Relaxed structures: I4/mcm W5Si3(110) on P-6m2 WC(11-20)

2 cells of W5Si3(110) on 5 of WC(11-20), with [001] along [1-100]; the film is strained by +4.4% and +2.1% in the plane and −2.2% along its normal. The learned potential PET-MAD placed the film on the substrate, for up to three pairs of terminations. DFT then relaxed up to 6 Å on each side of the interface, with the rest of the substrate held and the rest of the film rigid, and the same atoms of each slab alone.

The interface (40 C, 24 Si and 80 W atoms), relaxed in r2SCAN+rVV10:
144
Lattice="0 5.0315 0 -14.1644 0 0 0 0 38.4" pbc="T T F"
W -11.332 2.423 7.248
W -8.499 2.423 7.248
W -5.666 2.423 7.248
W -2.833 2.423 7.248
W 0 2.423 7.248
C -12.747 0.961 7.281
C -9.914 0.961 7.281
C -7.081 0.961 7.281
C -4.248 0.961 7.281
C -1.415 0.961 7.281
W -11.331 0.006 8.545
W -8.498 0.006 8.545
W -5.665 0.006 8.545
W -2.832 0.006 8.545
W 0.001 0.006 8.545
C -12.749 3.365 8.577
C -9.916 3.365 8.577
C -7.083 3.365 8.577
C -4.25 3.365 8.577
C -1.417 3.365 8.577
C -12.75 0.836 10.046
C -9.917 0.836 10.046
C -7.084 0.836 10.046
C -4.251 0.836 10.046
C -1.418 0.836 10.046
W -11.332 2.526 10.046
W -8.499 2.526 10.046
W -5.666 2.526 10.046
W -2.833 2.526 10.046
W 0 2.526 10.046
W -11.331 0 11.491
W -8.498 0 11.491
W -5.665 0 11.491
W -2.832 0 11.491
W 0.001 0 11.491
C -12.75 3.351 11.495
C -9.917 3.351 11.495
C -7.084 3.351 11.495
C -4.252 3.351 11.495
C -1.419 3.351 11.495
C -12.751 0.832 12.946
C -9.921 0.847 12.935
C -4.244 0.847 12.935
C -1.413 0.832 12.946
C -7.082 0.855 12.926
W -8.503 2.528 12.94
W -5.662 2.528 12.94
W -11.337 2.511 12.962
W -2.828 2.511 12.962
W 0 2.505 12.974
W -8.5 0.032 14.366
W -5.664 0.032 14.366
C -9.928 3.359 14.399
C -7.082 3.393 14.38
C -4.236 3.36 14.398
W -11.334 5.016 14.391
W -2.83 5.016 14.391
W 0 4.995 14.387
C -12.745 3.314 14.453
C -1.419 3.314 14.453
C -12.733 0.787 15.84
C -1.432 0.787 15.84
C -9.934 0.874 15.829
C -7.082 0.908 15.806
C -4.23 0.874 15.828
W -8.497 2.579 15.842
W -5.668 2.579 15.842
W -11.328 2.494 15.921
W -2.837 2.494 15.921
W -0.001 2.458 15.968
W -8.51 0.109 17.194
W -5.654 0.108 17.194
C -9.806 3.444 17.232
C -4.359 3.443 17.23
C -7.082 3.486 17.239
W 0 4.95 17.16
W -11.284 4.944 17.275
W -2.88 4.944 17.275
C -12.693 3.299 17.543
C -1.473 3.3 17.546
W -12.71 1.491 18.798
W -1.45 1.49 18.797
W -8.494 2.968 18.826
W -5.669 2.969 18.826
Si -14.161 3.516 19.041
Si -7.08 0.804 19.1
W -9.593 0.717 19.774
W -4.567 0.719 19.773
W -11.596 3.623 19.82
W -2.563 3.624 19.819
Si -11.782 1.005 21.127
Si -2.379 1.004 21.127
Si -9.454 3.339 21.132
Si -4.705 3.341 21.131
W -7.081 4.514 21.23
W -14.16 4.85 21.169
W -7.08 2.028 21.32
W 0 2.319 21.271
W -9.53 0.868 22.507
W -4.631 0.867 22.507
W -11.708 3.489 22.47
W -2.451 3.493 22.47
Si -14.162 3.624 23.443
Si -7.08 0.721 23.464
W -12.693 0.971 23.498
W -1.467 0.971 23.499
W -8.559 3.374 23.502
W -5.6 3.374 23.502
Si -10.621 2.171 24.49
Si -3.539 2.171 24.488
Si -10.621 4.687 24.488
Si -3.539 4.687 24.49
W -8.524 0.912 25.467
W -5.637 0.913 25.466
W -12.719 3.429 25.466
W -1.442 3.428 25.467
Si -14.161 0.913 25.566
Si -7.079 3.429 25.566
W -11.678 0.912 26.492
W -2.481 0.914 26.492
W -9.563 3.429 26.492
W -4.596 3.428 26.492
Si -9.472 0.908 27.823
Si -4.689 0.911 27.823
W -7.08 2.163 27.759
W 0 2.178 27.758
Si -11.771 3.427 27.823
Si -2.389 3.424 27.823
W -14.163 4.679 27.759
W -7.082 4.694 27.758
W -11.769 0.912 29.19
W -2.393 0.913 29.186
W -9.476 3.429 29.186
W -4.687 3.428 29.19
Si -14.161 0.914 30.111
W -8.485 0.914 30.107
W -5.671 0.909 30.11
W -12.754 3.425 30.11
Si -7.079 3.429 30.111
W -1.403 3.429 30.107
Si -10.616 2.171 31.156
Si -3.54 2.171 31.15
Si -10.622 4.687 31.15
Si -3.534 4.686 31.156

The strained slab of I4/mcm W5Si3(110) alone (24 Si and 40 W atoms), relaxed in r2SCAN+rVV10:
64
Lattice="0 5.0315 0 -14.1644 0 0 0 0 25.6" pbc="T T F"
Si -7.078 0.913 6.552
Si -14.16 3.429 6.552
W -12.904 0.914 6.834
W -1.252 0.914 6.834
W -8.334 3.43 6.834
W -5.822 3.429 6.834
W -9.47 0.914 7.694
W -4.686 0.914 7.694
W -11.768 3.43 7.694
W -2.388 3.43 7.694
Si -11.731 0.914 8.964
Si -2.425 0.914 8.965
W -14.16 2.17 9.011
W -7.078 2.174 9.01
Si -9.508 3.43 8.965
Si -4.648 3.43 8.964
W -14.16 4.689 9.01
W -7.078 4.685 9.011
W -9.536 0.914 10.296
W -4.62 0.913 10.296
W -11.703 3.429 10.296
W -2.454 3.43 10.296
W -12.702 0.914 11.295
Si -7.078 0.914 11.255
W -1.454 0.914 11.295
Si -14.161 3.43 11.255
W -8.536 3.429 11.295
W -5.62 3.43 11.295
Si -10.619 2.172 12.313
Si -3.537 2.172 12.311
Si -10.619 4.688 12.311
Si -3.537 4.688 12.313
W -8.522 0.913 13.29
W -5.635 0.914 13.289
W -12.717 3.43 13.289
W -1.44 3.429 13.29
Si -14.159 0.914 13.389
Si -7.077 3.429 13.389
W -11.676 0.912 14.315
W -2.479 0.914 14.315
W -9.561 3.43 14.315
W -4.594 3.428 14.315
Si -9.47 0.909 15.646
Si -4.687 0.911 15.647
W -14.162 2.179 15.581
W -7.079 2.164 15.582
Si -11.769 3.427 15.647
Si -2.388 3.425 15.646
W -14.161 4.68 15.582
W -7.08 4.694 15.581
W -11.767 0.913 17.013
W -2.391 0.913 17.009
W -9.474 3.429 17.009
W -4.685 3.429 17.013
Si -14.159 0.914 17.934
W -8.483 0.914 17.93
W -5.67 0.91 17.933
W -12.752 3.425 17.933
Si -7.077 3.43 17.934
W -1.401 3.43 17.93
Si -10.614 2.171 18.979
Si -3.538 2.172 18.973
Si -10.62 4.688 18.973
Si -3.532 4.687 18.979

The interface (40 C, 24 Si and 80 W atoms), relaxed in r2SCAN+rVV10:
144
Lattice="0 5.0315 0 -14.1644 0 0 0 0 38.4" pbc="T T F"
C -12.747 0.961 7.188
C -9.914 0.961 7.188
C -7.081 0.961 7.188
C -4.248 0.961 7.188
C -1.415 0.961 7.188
W -11.332 2.423 7.155
W -8.499 2.423 7.155
W -5.666 2.423 7.155
W -2.833 2.423 7.155
W 0 2.423 7.155
W -11.331 0.006 8.452
W -8.498 0.006 8.452
W -5.665 0.006 8.452
W -2.832 0.006 8.452
W 0.001 0.006 8.452
C -12.749 3.365 8.484
C -9.916 3.365 8.484
C -7.083 3.365 8.484
C -4.25 3.365 8.484
C -1.417 3.365 8.484
C -12.75 0.836 9.953
C -9.917 0.836 9.953
C -7.084 0.836 9.953
C -4.251 0.836 9.953
C -1.418 0.836 9.953
W -11.332 2.526 9.953
W -8.499 2.526 9.953
W -5.666 2.526 9.953
W -2.833 2.526 9.953
W 0 2.526 9.953
W -11.331 0 11.398
W -8.498 0 11.398
W -5.665 0 11.398
W -2.832 0 11.398
W 0.001 0 11.398
C -12.75 3.351 11.402
C -9.917 3.351 11.402
C -7.084 3.351 11.402
C -4.252 3.351 11.402
C -1.419 3.351 11.402
C -12.744 0.847 12.845
C -9.91 0.842 12.847
C -4.255 0.842 12.848
C -1.42 0.847 12.845
W -11.329 2.521 12.849
W -2.836 2.52 12.849
C -7.082 0.833 12.852
W -8.495 2.512 12.856
W -5.67 2.512 12.856
W 0 2.524 12.857
W -11.321 0.012 14.299
W -2.844 0.011 14.299
W 0 0.016 14.289
C -7.082 3.335 14.323
C -12.754 3.37 14.304
C -9.898 3.359 14.305
C -4.267 3.359 14.305
C -1.411 3.369 14.303
W -8.493 5.021 14.308
W -5.672 5.021 14.308
W -11.319 2.532 15.702
W -2.846 2.531 15.703
C -9.895 0.844 15.766
C -7.083 0.789 15.792
C -4.27 0.843 15.767
C -12.725 0.877 15.754
C -1.439 0.877 15.753
W -8.483 2.482 15.782
W -5.681 2.482 15.782
W 0 2.534 15.78
W 0 5.019 17.096
W -11.293 0.058 17.215
W -2.872 0.056 17.214
C -9.845 3.361 17.213
C -4.319 3.359 17.212
C -12.69 3.495 17.163
C -1.474 3.493 17.164
W -8.484 4.972 17.22
W -5.68 4.972 17.221
C -7.083 3.239 17.286
Si -11.194 2.537 18.161
Si -2.971 2.536 18.162
W -8.424 2.438 18.836
W -5.742 2.438 18.836
Si -0.002 1.659 19.078
Si -7.084 0.035 19.255
W -12.815 4.119 19.299
W -1.348 4.12 19.299
W -9.545 4.703 20.046
W -4.622 4.708 20.045
W -11.817 1.662 20.276
W -2.348 1.661 20.277
Si -9.434 2.103 21.33
Si -4.731 2.105 21.332
W -7.078 3.423 21.401
W 0 0.532 21.522
W -7.085 0.932 21.494
Si -11.736 4.285 21.52
Si -2.433 4.281 21.52
W -0.004 3.059 21.573
W -11.674 1.902 22.848
W -9.517 4.492 22.756
W -4.647 4.512 22.754
W -2.488 1.886 22.852
Si -0.002 1.833 23.745
Si -7.083 4.533 23.702
W -8.528 1.956 23.818
W -5.641 1.954 23.818
W -12.724 4.47 23.818
W -1.446 4.472 23.818
Si -10.627 0.698 24.792
Si -3.545 0.698 24.79
Si -10.627 3.213 24.79
Si -3.545 3.213 24.792
W -12.725 1.955 25.768
W -1.448 1.954 25.769
W -8.53 4.47 25.769
W -5.643 4.471 25.768
Si -7.085 1.955 25.868
Si -0.002 4.471 25.868
W -9.564 1.96 26.799
W -4.606 1.951 26.802
W -11.688 4.466 26.802
W -2.482 4.476 26.799
W -14.128 0.694 28.075
W -7.129 0.699 28.071
Si -11.765 1.944 28.101
Si -2.406 1.961 28.103
W -7.045 3.21 28.075
W -0.047 3.214 28.071
Si -9.488 4.477 28.103
Si -4.683 4.46 28.101
W -4.667 1.798 29.491
W -9.506 2.108 29.491
W -11.75 4.314 29.491
W -2.424 4.624 29.491
W -12.768 1.917 30.331
W -1.405 1.987 30.334
W -5.686 4.433 30.331
W -8.487 4.502 30.334
Si -7.085 1.947 30.448
Si -0.003 4.463 30.448
Si -10.627 0.69 31.259
Si -3.545 3.206 31.259

The strained slab of I4/mcm W5Si3(110) alone (24 Si and 40 W atoms), relaxed in r2SCAN+rVV10:
64
Lattice="0 5.0315 0 -14.1644 0 0 0 0 26.88" pbc="T T F"
Si -10.626 3.088 7
Si -3.544 3.089 6.994
Si -0.004 1.689 7.731
Si -7.085 4.49 7.73
W -8.473 1.909 7.931
W -5.688 1.907 7.928
W -12.779 4.268 7.931
W -1.399 4.27 7.929
W -11.74 1.662 8.758
W -2.44 1.66 8.762
W -9.513 4.515 8.759
W -4.648 4.517 8.762
W -0.007 0.546 10.14
W -7.082 0.6 10.14
Si -9.491 1.871 10.138
Si -4.682 1.879 10.139
W -0.002 3.049 10.124
W -7.086 3.128 10.123
Si -11.762 4.306 10.138
Si -2.406 4.298 10.139
W -11.712 1.815 11.431
W -2.459 1.803 11.427
W -9.541 4.362 11.431
W -4.63 4.375 11.427
Si -0.004 1.802 12.373
Si -7.085 4.375 12.372
W -8.528 1.832 12.46
W -5.641 1.83 12.46
W -12.723 4.346 12.46
W -1.446 4.348 12.46
Si -10.627 0.574 13.434
Si -3.545 0.574 13.432
Si -10.627 3.089 13.432
Si -3.545 3.089 13.434
W -12.725 1.831 14.41
W -1.448 1.83 14.411
W -8.53 4.346 14.411
W -5.643 4.347 14.41
Si -7.084 1.831 14.51
Si -0.002 4.347 14.51
W -9.564 1.836 15.441
W -4.606 1.827 15.443
W -11.688 4.342 15.443
W -2.482 4.352 15.441
W -14.127 0.57 16.717
W -7.129 0.575 16.713
Si -11.765 1.82 16.743
Si -2.405 1.837 16.744
W -7.045 3.086 16.717
W -0.046 3.09 16.713
Si -4.683 4.336 16.743
Si -9.488 4.353 16.744
W -4.667 1.674 18.133
W -9.506 1.984 18.133
W -11.75 4.19 18.133
W -2.424 4.5 18.133
W -12.768 1.793 18.973
W -1.404 1.863 18.976
W -5.686 4.309 18.973
W -8.487 4.378 18.976
Si -7.085 1.823 19.09
Si -0.003 4.338 19.09
Si -10.627 0.566 19.901
Si -3.545 3.082 19.901

The interface (40 C, 24 Si and 80 W atoms), relaxed in r2SCAN+rVV10:
144
Lattice="0 5.0315 0 -14.1644 0 0 0 0 38.4" pbc="T T F"
W -11.332 2.423 7.346
W -8.499 2.423 7.346
W -5.666 2.423 7.346
W -2.833 2.423 7.346
W 0 2.423 7.346
C -12.747 0.961 7.379
C -9.914 0.961 7.379
C -7.081 0.961 7.379
C -4.248 0.961 7.379
C -1.415 0.961 7.379
W -11.331 0.006 8.643
W -8.498 0.006 8.643
W -5.665 0.006 8.643
W -2.832 0.006 8.643
W 0.001 0.006 8.643
C -12.749 3.365 8.675
C -9.916 3.365 8.675
C -7.083 3.365 8.675
C -4.25 3.365 8.675
C -1.417 3.365 8.675
C -12.75 0.836 10.144
C -9.917 0.836 10.144
C -7.084 0.836 10.144
C -4.251 0.836 10.144
C -1.418 0.836 10.144
W -11.332 2.526 10.144
W -8.499 2.526 10.144
W -5.666 2.526 10.144
W -2.833 2.526 10.144
W 0 2.526 10.144
W -11.331 0 11.589
W -8.498 0 11.589
W -5.665 0 11.589
W -2.832 0 11.589
W 0.001 0 11.589
C -12.75 3.351 11.593
C -9.917 3.351 11.593
C -7.084 3.351 11.593
C -4.252 3.351 11.593
C -1.419 3.351 11.593
C -12.727 0.84 13.039
C -7.103 0.84 13.039
C -4.253 0.849 13.016
C -1.413 0.849 13.016
W -14.156 2.518 13.043
W -5.675 2.518 13.043
W -2.833 2.521 13.036
C -9.915 0.835 13.066
W -11.324 2.515 13.073
W -8.507 2.515 13.073
W -14.154 0 14.436
W -5.677 0 14.436
W -2.833 0.013 14.439
C -12.727 3.351 14.519
C -7.104 3.351 14.519
C -4.254 3.361 14.474
C -1.412 3.361 14.473
W -11.321 5.03 14.532
W -8.51 5.03 14.532
C -9.915 3.337 14.572
C -12.718 0.855 15.936
C -7.113 0.855 15.937
C -4.229 0.889 15.861
C -1.437 0.889 15.861
W -11.321 2.508 16.049
W -8.51 2.508 16.049
W -5.656 2.52 15.951
W -2.833 2.542 15.958
W -0.01 2.52 15.951
C -9.915 0.805 16.081
W -5.59 4.997 17.155
W -0.076 4.997 17.155
W -2.833 0.012 17.287
C -4.19 3.482 17.301
C -1.476 3.482 17.299
C -12.76 3.425 17.36
C -7.07 3.425 17.358
W -11.373 0.001 17.503
W -8.458 0.001 17.503
C -9.915 3.317 17.577
Si -13.358 1.178 18.957
Si -6.476 1.18 18.955
Si -13.461 3.602 19.107
Si -6.373 3.604 19.107
W -11.168 2.606 19.32
W -8.665 2.605 19.323
Si -2.836 2.106 19.457
Si -9.918 0.167 19.631
W -4.187 4.62 19.663
W -1.48 4.623 19.664
W -5.108 2.212 20.761
W -0.564 2.211 20.761
W -12.19 4.953 20.753
W -7.646 4.955 20.753
Si -12.278 2.39 21.945
Si -7.557 2.389 21.945
W -2.836 1.008 21.995
W -9.918 1.188 21.993
W -2.835 3.529 22.029
W -9.918 3.663 21.977
Si -5.236 4.808 22.028
Si -0.435 4.808 22.029
W -5.316 2.306 23.372
W -0.355 2.303 23.372
W -12.372 4.855 23.38
W -7.464 4.853 23.379
Si -2.837 2.338 24.263
Si -9.919 4.854 24.263
W -11.36 2.337 24.361
W -8.474 2.335 24.361
W -4.278 4.853 24.361
W -1.392 4.85 24.361
Si -13.46 1.078 25.336
Si -6.377 1.079 25.334
Si -13.459 3.594 25.334
Si -6.377 3.594 25.336
W -4.284 2.336 26.313
W -1.389 2.337 26.314
W -11.366 4.852 26.313
W -8.471 4.853 26.314
Si -9.917 2.336 26.384
Si -2.834 4.852 26.384
W -12.372 2.337 27.346
W -5.29 4.853 27.346
W -7.461 2.335 27.35
W -0.379 4.851 27.35
W -9.92 1.082 28.616
W -2.838 1.075 28.616
Si -5.276 2.333 28.649
Si -0.395 2.334 28.649
W -9.92 3.59 28.616
W -2.838 3.598 28.616
Si -12.358 4.848 28.649
Si -7.477 4.85 28.649
W -12.255 2.336 29.967
W -7.581 2.337 29.967
W -5.173 4.852 29.967
W -0.499 4.853 29.967
W -4.089 2.334 30.788
W -1.586 2.333 30.787
W -8.668 4.849 30.787
W -11.171 4.85 30.788
Si -9.917 2.333 31.03
Si -2.835 4.849 31.03

The strained slab of I4/mcm W5Si3(110) alone (24 Si and 40 W atoms), relaxed in r2SCAN+rVV10:
64
Lattice="0 5.0315 0 -14.1644 0 0 0 0 25.6" pbc="T T F"
Si -13.467 0.956 6.686
Si -6.385 0.956 6.687
Si -13.467 3.471 6.686
Si -6.385 3.471 6.686
Si -2.844 2.213 7.581
Si -9.926 4.729 7.581
W -11.32 2.214 7.71
W -8.532 2.214 7.709
W -4.237 4.729 7.71
W -1.449 4.729 7.709
W -5.229 2.214 8.633
W -0.458 2.212 8.633
W -12.312 4.73 8.633
W -7.54 4.728 8.633
W -9.925 0.95 9.981
W -2.845 0.961 9.982
Si -12.31 2.212 9.972
Si -7.542 2.213 9.971
W -9.927 3.477 9.982
W -2.843 3.466 9.981
Si -5.228 4.728 9.972
Si -0.46 4.729 9.971
W -5.336 2.214 11.279
W -0.352 2.212 11.279
W -12.418 4.73 11.279
W -7.434 4.728 11.279
Si -2.845 2.215 12.212
Si -9.927 4.731 12.212
W -11.368 2.214 12.31
W -8.482 2.212 12.31
W -4.286 4.73 12.31
W -1.4 4.727 12.31
Si -13.467 0.955 13.285
Si -6.385 0.956 13.282
Si -13.467 3.471 13.282
Si -6.385 3.471 13.285
Si -9.925 2.213 14.333
W -4.292 2.213 14.262
W -1.397 2.214 14.262
W -11.374 4.729 14.262
W -8.479 4.73 14.262
Si -2.842 4.729 14.333
W -12.38 2.214 15.295
W -7.469 2.212 15.299
W -5.298 4.73 15.295
W -0.387 4.728 15.299
W -9.928 0.959 16.565
W -2.846 0.952 16.565
Si -5.284 2.209 16.597
Si -0.403 2.211 16.598
W -9.928 3.467 16.565
W -2.846 3.475 16.565
Si -12.366 4.725 16.597
Si -7.485 4.727 16.598
W -12.263 2.213 17.916
W -7.589 2.214 17.916
W -5.181 4.729 17.916
W -0.506 4.73 17.916
W -4.097 2.211 18.736
W -1.594 2.21 18.735
W -11.179 4.727 18.736
W -8.676 4.726 18.735
Si -9.925 2.21 18.979
Si -2.843 4.726 18.979
